Relaxed point defects in Zr4BN3 (Pm-3m)

Each is one defect in a periodic cell, named by the atoms that it adds and removes. Nearby atoms may have rearranged, and its site needn't be the most stable one. Unless it was free, the lattice is the bulk crystal's, which may come from another functional.

Mg in place of one Zr atom (B8MgN24Zr31), relaxed in r2SCAN:
64
Lattice="9.3137 0 0 0 9.3137 0 0 0 9.3137" pbc="T T T"
Mg 0 0 0
N 2.34 0 0
Zr 4.657 0 0
N 6.973 0 0
N 0 2.34 0
Zr 2.316 2.316 0
N 4.657 2.316 0
Zr 6.998 2.316 0
Zr 0 4.657 0
N 2.316 4.657 0
Zr 4.657 4.657 0
N 6.998 4.657 0
N 0 6.973 0
Zr 2.316 6.998 0
N 4.657 6.998 0
Zr 6.998 6.998 0
N 0 0 2.34
Zr 2.316 0 2.316
N 4.657 0 2.316
Zr 6.998 0 2.316
Zr 0 2.316 2.316
B 2.324 2.324 2.324
Zr 4.657 2.325 2.325
B 6.989 2.324 2.324
N 0 4.657 2.316
Zr 2.325 4.657 2.325
N 4.657 4.657 2.323
Zr 6.989 4.657 2.325
Zr 0 6.998 2.316
B 2.324 6.989 2.324
Zr 4.657 6.989 2.325
B 6.989 6.989 2.324
Zr 0 0 4.657
N 2.316 0 4.657
Zr 4.657 0 4.657
N 6.998 0 4.657
N 0 2.316 4.657
Zr 2.325 2.325 4.657
N 4.657 2.323 4.657
Zr 6.989 2.325 4.657
Zr 0 4.657 4.657
N 2.323 4.657 4.657
Zr 4.657 4.657 4.657
N 6.991 4.657 4.657
N 0 6.998 4.657
Zr 2.325 6.989 4.657
N 4.657 6.991 4.657
Zr 6.989 6.989 4.657
N 0 0 6.973
Zr 2.316 0 6.998
N 4.657 0 6.998
Zr 6.998 0 6.998
Zr 0 2.316 6.998
B 2.324 2.324 6.989
Zr 4.657 2.325 6.989
B 6.989 2.324 6.989
N 0 4.657 6.998
Zr 2.325 4.657 6.989
N 4.657 4.657 6.991
Zr 6.989 4.657 6.989
Zr 0 6.998 6.998
B 2.324 6.989 6.989
Zr 4.657 6.989 6.989
B 6.989 6.989 6.989
